Relaxed structures: I4/mmm In(110) on R-3m PdCoO2(0001)

3 cells of In(110) on 5 of PdCoO2(0001), with [001] along [10-10]; the film is strained by +3.4% and +0.4% in the plane and −3.1% along its normal. The learned potential PET-MAD placed the film on the substrate, for up to three pairs of terminations. DFT then relaxed up to 6 Å on each side of the interface, with the rest of the substrate held and the rest of the film rigid, and the same atoms of each slab alone.

The interface (Co10In15O20Pd10), relaxed in r2SCAN+rVV10:
55
Lattice="0 4.8792 0 -7.0425 -2.4396 0 0 0 34.56" pbc="T T F"
O -5.633 -1.619 6.814
O -7.042 0.821 6.814
O -4.225 0.821 6.814
O -1.407 0.821 6.814
O -2.816 3.26 6.814
Co -4.226 -0.806 7.68
Co -5.634 1.634 7.68
Co -2.817 1.634 7.68
Co 0 1.634 7.68
Co -1.409 4.073 7.68
O -7.041 -2.432 8.667
O -5.633 0.007 8.667
O -2.816 0.007 8.667
O -4.224 2.447 8.667
O -1.407 2.447 8.667
Pd -7.04 -2.437 10.63
Pd -5.631 0.003 10.63
Pd -2.814 0.003 10.63
Pd -4.223 2.442 10.63
Pd -1.406 2.442 10.63
O -7.041 -2.435 12.619
O -5.629 0.009 12.617
O -2.812 -0.002 12.624
O -4.218 2.444 12.62
O -1.407 2.438 12.623
Co -5.63 -1.618 13.574
Co -7.039 0.818 13.58
Co -4.22 0.819 13.582
Co -1.405 0.813 13.587
Co -2.811 3.252 13.588
O -7.034 -0.806 14.531
O -4.226 -0.805 14.536
O -5.63 1.644 14.527
O -2.814 1.619 14.549
O -1.401 4.058 14.543
Pd -5.624 1.693 16.649
Pd -7.001 -0.765 16.658
Pd -4.226 -0.779 16.657
Pd -2.773 1.613 16.693
Pd -1.409 4.064 16.681
In -5.607 0.221 18.754
In -1.061 0.655 18.795
In -3.055 3.125 18.779
In -5.672 2.579 20.888
In -0.981 2.749 21.144
In -3.406 0.28 21.153
In -5.805 0.316 23.406
In -1.11 0.316 23.406
In -3.457 2.756 23.406
In -3.457 0.31 25.669
In -5.804 2.749 25.669
In -1.109 2.749 25.669
In -5.804 0.315 27.955
In -1.109 0.315 27.955
In -3.457 2.755 27.955

The strained slab of I4/mmm In(110) alone (In15), relaxed in r2SCAN+rVV10:
15
Lattice="0 4.8792 0 -7.0425 -2.4396 0 0 0 22.4" pbc="T T F"
In -5.653 0.379 6.621
In -0.958 0.379 6.621
In -3.305 2.818 6.621
In -3.306 0.377 8.893
In -5.653 2.817 8.893
In -0.958 2.817 8.893
In -5.652 0.377 11.2
In -0.957 0.377 11.2
In -3.304 2.817 11.2
In -3.304 0.371 13.462
In -5.651 2.811 13.462
In -0.956 2.811 13.462
In -5.651 0.377 15.748
In -0.956 0.377 15.748
In -3.304 2.816 15.748

The interface (Co10In15O20Pd10), relaxed in r2SCAN+rVV10:
55
Lattice="0 4.8792 0 -7.0425 -2.4396 0 0 0 34.56" pbc="T T F"
Pd -7.033 -2.426 6.943
Pd -5.624 0.014 6.943
Pd -2.807 0.014 6.943
Pd -4.216 2.454 6.943
Pd -1.399 2.454 6.943
O -5.636 0.003 9.008
O -2.819 0.003 9.008
O -0.002 0.003 9.008
O -4.228 2.442 9.008
O -1.411 2.442 9.008
Co -5.637 -1.624 9.946
Co -4.229 0.815 9.946
Co -1.411 0.815 9.946
Co -2.82 3.255 9.946
Co -0.003 3.255 9.946
O -4.228 -0.811 10.901
O -5.637 1.628 10.901
O -2.82 1.629 10.901
O -0.003 1.629 10.901
O -1.411 4.068 10.901
Pd -4.229 -0.82 12.896
Pd -5.636 1.627 12.892
Pd -2.822 1.627 12.893
Pd -0.005 1.635 12.889
Pd -1.411 4.075 12.889
O -4.23 -0.832 14.899
O -5.636 1.626 14.891
O -2.825 1.625 14.893
O -0.009 1.643 14.885
O -1.411 4.082 14.886
Co -5.641 -0.002 15.84
Co -2.82 -0.003 15.843
Co -0.003 0.016 15.824
Co -1.415 2.455 15.827
Co -4.231 2.425 15.861
O -7.036 0.838 16.829
O -1.424 0.837 16.835
O -5.618 -1.636 16.887
O -4.231 0.771 16.858
O -2.846 3.241 16.89
In -4.262 -0.618 18.624
In -6.576 1.865 18.728
In -1.949 1.867 18.721
In -6.569 -0.649 20.889
In -1.893 -0.636 20.88
In -4.238 1.79 20.891
In -4.287 -0.573 23.159
In -6.634 1.867 23.159
In -1.939 1.867 23.159
In -6.634 -0.579 25.422
In -1.939 -0.579 25.422
In -4.286 1.861 25.422
In -4.286 -0.573 27.707
In -6.633 1.866 27.707
In -1.939 1.866 27.707
